Relaxed structures: Fm-3m SrF2(111) on I4/mmm Ba2ZrO4(001)

6 cells of SrF2(111) on 5 of Ba2ZrO4(001), with [10-1] along [010]; the film is strained by +2.4% and −1.4% in the plane and −0.3% along its normal. The learned potential PET-MAD placed the film on the substrate, for up to three pairs of terminations. DFT then relaxed up to 6 Å on each side of the interface, with the rest of the substrate held and the rest of the film rigid, and the same atoms of each slab alone.

The interface (30 Ba, 72 F, 60 O, 36 Sr and 15 Zr atoms), relaxed in r2SCAN+rVV10:
213
Lattice="4.1816 0 0 0 20.9081 0 0 0 51.2" pbc="T T F"
O 4.17 0.004 6.505
O 4.17 4.186 6.505
O 4.17 8.367 6.505
O 4.17 12.549 6.505
O 4.17 16.731 6.505
Ba 2.094 2.093 6.624
Ba 2.094 6.275 6.624
Ba 2.094 10.457 6.624
Ba 2.094 14.638 6.624
Ba 2.094 18.82 6.624
Zr 4.179 0.002 8.57
O 4.175 2.093 8.575
O 2.086 4.179 8.573
Zr 4.179 4.184 8.57
O 4.175 6.275 8.575
O 2.086 8.36 8.573
Zr 4.179 8.366 8.57
O 4.175 10.457 8.575
O 2.086 12.542 8.573
Zr 4.179 12.547 8.57
O 4.175 14.638 8.575
O 2.086 16.724 8.573
Zr 4.179 16.729 8.57
O 4.175 18.82 8.575
O 2.086 20.905 8.573
Ba 2.088 2.091 10.578
Ba 2.088 6.273 10.578
Ba 2.088 10.454 10.578
Ba 2.088 14.636 10.578
Ba 2.088 18.818 10.578
O 4.176 0.008 10.72
O 4.176 4.19 10.72
O 4.176 8.371 10.72
O 4.176 12.553 10.72
O 4.176 16.735 10.72
O 2.091 2.091 13.183
O 2.091 6.272 13.183
O 2.091 10.454 13.183
O 2.091 14.636 13.183
O 2.091 18.817 13.183
Ba 0 0 13.319
Ba 0 4.182 13.319
Ba 0 8.363 13.319
Ba 0 12.545 13.319
Ba 0 16.726 13.319
O 2.091 0 15.302
O 0 2.091 15.302
Zr 2.091 2.091 15.302
O 2.091 4.182 15.302
O 0 6.272 15.302
Zr 2.091 6.272 15.302
O 2.091 8.363 15.302
O 0 10.454 15.302
Zr 2.091 10.454 15.302
O 2.091 12.545 15.302
O 0 14.636 15.302
Zr 2.091 14.636 15.302
O 2.091 16.726 15.302
O 0 18.817 15.302
Zr 2.091 18.817 15.302
Ba 0 0 17.284
Ba 0 4.182 17.284
Ba 0 8.363 17.284
Ba 0 12.545 17.284
Ba 0 16.726 17.284
O 2.091 2.091 17.42
O 2.091 6.272 17.42
O 2.091 10.454 17.42
O 2.091 14.636 17.42
O 2.091 18.817 17.42
O 0.069 0.02 19.914
O 4.096 4.165 19.933
O 0.06 8.353 19.9
O 4.14 12.523 19.884
O 0.025 16.735 19.89
Ba 2.081 2.096 20.048
Ba 2.084 6.262 20.035
Ba 2.098 10.445 20.013
Ba 2.08 14.635 20.014
Ba 2.106 18.824 20.033
O 2.137 0.002 22.017
O 2.026 4.161 22.047
O 4.172 6.282 22.021
Zr 0.022 8.368 22.03
O 2.132 8.351 22.017
O 0.013 10.448 21.981
O 2.062 12.541 22.007
Zr 4.165 12.534 22.011
O 4.165 14.616 21.969
Zr 0.008 16.713 22.026
O 2.105 16.732 22.011
Zr 0.023 0.002 22.057
O 4.173 2.1 22.131
Zr 4.137 4.192 22.075
O 0.026 18.806 22.063
Ba 2.018 10.472 23.931
Ba 2.201 14.621 23.929
Ba 2.141 2.087 24.025
Ba 2.08 6.308 23.962
Ba 1.954 18.796 23.986
O 0.201 8.426 24.135
O 4.055 12.488 24.115
O 0.05 16.58 24.098
O 0.203 20.876 24.111
O 3.924 4.323 24.157
F 1.305 3.511 26.426
F 2.967 7.091 26.411
F 1.202 10.781 26.451
F 3.027 14.445 26.482
F 1.183 17.98 26.53
F 2.997 0.352 26.637
Sr 3.322 4.77 27.119
Sr 0.888 8.375 27.067
Sr 3.3 12.028 27.114
Sr 0.947 15.587 27.255
Sr 0.966 1.377 27.437
Sr 3.229 18.986 27.438
F 1.061 5.999 27.972
F 3.143 9.596 27.952
F 1.083 13.194 28.007
F 3.111 16.659 28.131
F 3.168 2.575 28.186
F 1.082 20.025 28.255
F 1.04 8.46 29.632
F 3.176 11.975 29.648
F 3.171 4.986 29.686
F 1.036 15.474 29.724
F 1.056 1.503 29.842
F 3.168 18.938 29.842
Sr 1.073 6.138 30.5
Sr 3.139 9.612 30.489
Sr 1.075 13.1 30.525
Sr 3.147 2.687 30.612
Sr 3.136 16.585 30.602
Sr 1.071 20.086 30.663
F 3.152 0.319 31.395
F 1.062 3.804 31.395
F 3.152 7.288 31.395
F 1.062 10.773 31.395
F 3.152 14.258 31.395
F 1.062 17.742 31.395
F 3.153 2.676 33.063
F 1.062 6.161 33.063
F 3.153 9.645 33.063
F 1.062 13.13 33.063
F 3.153 16.615 33.063
F 1.062 20.099 33.063
Sr 3.153 0.336 33.892
Sr 1.062 3.821 33.892
Sr 3.153 7.306 33.892
Sr 1.062 10.79 33.892
Sr 3.153 14.275 33.892
Sr 1.062 17.76 33.892
F 1.062 1.48 34.719
F 3.152 4.965 34.719
F 1.062 8.45 34.719
F 3.152 11.935 34.719
F 1.062 15.419 34.719
F 3.152 18.904 34.719
F 3.153 0.353 36.388
F 1.062 3.838 36.388
F 3.153 7.322 36.388
F 1.062 10.807 36.388
F 3.153 14.292 36.388
F 1.062 17.776 36.388
Sr 1.062 1.498 37.216
Sr 3.153 4.983 37.216
Sr 1.062 8.467 37.216
Sr 3.153 11.952 37.216
Sr 1.062 15.437 37.216
Sr 3.153 18.921 37.216
F 3.152 2.642 38.044
F 1.062 6.127 38.044
F 3.152 9.611 38.044
F 1.062 13.096 38.044
F 3.152 16.581 38.044
F 1.062 20.066 38.044
F 1.062 1.514 39.712
F 3.153 4.999 39.712
F 1.062 8.484 39.712
F 3.153 11.969 39.712
F 1.062 15.453 39.712
F 3.153 18.938 39.712
Sr 3.149 2.659 40.543
Sr 1.058 6.144 40.543
Sr 3.149 9.629 40.543
Sr 1.058 13.114 40.543
Sr 3.149 16.598 40.543
Sr 1.058 20.083 40.543
F 3.153 0.32 41.376
F 1.062 3.805 41.376
F 3.153 7.289 41.376
F 1.062 10.774 41.376
F 3.153 14.259 41.376
F 1.062 17.743 41.376
F 3.156 2.688 43.014
F 1.065 6.173 43.014
F 3.156 9.657 43.014
F 1.065 13.142 43.014
F 3.156 16.627 43.014
F 1.065 20.111 43.014
Sr 3.155 0.348 43.847
Sr 1.064 3.833 43.847
Sr 3.155 7.318 43.847
Sr 1.064 10.802 43.847
Sr 3.155 14.287 43.847
Sr 1.064 17.772 43.847
F 1.066 1.504 44.653
F 3.157 4.989 44.653
F 1.066 8.473 44.653
F 3.157 11.958 44.653
F 1.066 15.443 44.653
F 3.157 18.927 44.653

The strained slab of Fm-3m SrF2(111) alone (72 F and 36 Sr atoms), relaxed in r2SCAN+rVV10:
108
Lattice="4.1816 0 0 0 20.9081 0 0 0 32" pbc="T T F"
F 3.152 0.322 6.9
F 1.062 3.807 6.901
F 3.155 7.293 6.902
F 1.061 10.776 6.9
F 3.152 14.263 6.9
F 1.062 17.746 6.899
Sr 1.058 1.477 7.71
Sr 3.152 4.963 7.71
Sr 1.058 8.447 7.709
Sr 3.149 11.933 7.709
Sr 1.056 15.418 7.708
Sr 3.15 18.902 7.709
F 3.152 2.623 8.542
F 1.063 6.107 8.542
F 3.152 9.594 8.539
F 1.061 13.077 8.541
F 3.154 16.561 8.541
F 1.062 20.047 8.541
F 1.062 1.508 10.179
F 3.152 4.993 10.178
F 1.06 8.477 10.178
F 3.151 11.963 10.179
F 1.062 15.446 10.179
F 3.152 18.93 10.178
Sr 3.15 2.652 11.014
Sr 1.059 6.137 11.014
Sr 3.149 9.623 11.014
Sr 1.059 13.107 11.013
Sr 3.151 16.59 11.014
Sr 1.059 20.075 11.014
F 3.15 0.314 11.843
F 1.06 3.798 11.843
F 3.15 7.283 11.843
F 1.06 10.768 11.843
F 3.15 14.252 11.843
F 1.06 17.737 11.843
F 3.151 2.671 13.511
F 1.06 6.155 13.511
F 3.151 9.64 13.511
F 1.06 13.125 13.511
F 3.151 16.609 13.511
F 1.06 20.094 13.511
Sr 3.151 0.331 14.34
Sr 1.06 3.816 14.34
Sr 3.151 7.301 14.34
Sr 1.06 10.785 14.34
Sr 3.151 14.27 14.34
Sr 1.06 17.755 14.34
F 1.06 1.475 15.168
F 3.15 4.96 15.168
F 1.06 8.445 15.168
F 3.15 11.929 15.168
F 1.06 15.414 15.168
F 3.15 18.899 15.168
F 3.151 0.348 16.836
F 1.06 3.832 16.836
F 3.151 7.317 16.836
F 1.06 10.802 16.836
F 3.151 14.286 16.836
F 1.06 17.771 16.836
Sr 1.06 1.493 17.665
Sr 3.151 4.977 17.665
Sr 1.06 8.462 17.665
Sr 3.151 11.947 17.665
Sr 1.06 15.431 17.665
Sr 3.151 18.916 17.665
F 3.15 2.637 18.492
F 1.06 6.122 18.492
F 3.15 9.606 18.492
F 1.06 13.091 18.492
F 3.15 16.576 18.492
F 1.06 20.06 18.492
F 1.06 1.509 20.16
F 3.151 4.994 20.16
F 1.06 8.479 20.16
F 3.151 11.963 20.16
F 1.06 15.448 20.16
F 3.151 18.933 20.16
Sr 3.147 2.654 20.991
Sr 1.056 6.139 20.991
Sr 3.147 9.623 20.991
Sr 1.056 13.108 20.991
Sr 3.147 16.593 20.991
Sr 1.056 20.078 20.991
F 3.151 0.315 21.824
F 1.06 3.799 21.824
F 3.151 7.284 21.824
F 1.06 10.769 21.824
F 3.151 14.253 21.824
F 1.06 17.738 21.824
F 3.154 2.683 23.462
F 1.063 6.167 23.462
F 3.154 9.652 23.462
F 1.063 13.137 23.462
F 3.154 16.621 23.462
F 1.063 20.106 23.462
Sr 3.153 0.343 24.295
Sr 1.062 3.828 24.295
Sr 3.153 7.312 24.295
Sr 1.062 10.797 24.295
Sr 3.153 14.282 24.295
Sr 1.062 17.767 24.295
F 1.064 1.499 25.101
F 3.155 4.984 25.101
F 1.064 8.468 25.101
F 3.155 11.953 25.101
F 1.064 15.437 25.101
F 3.155 18.922 25.101
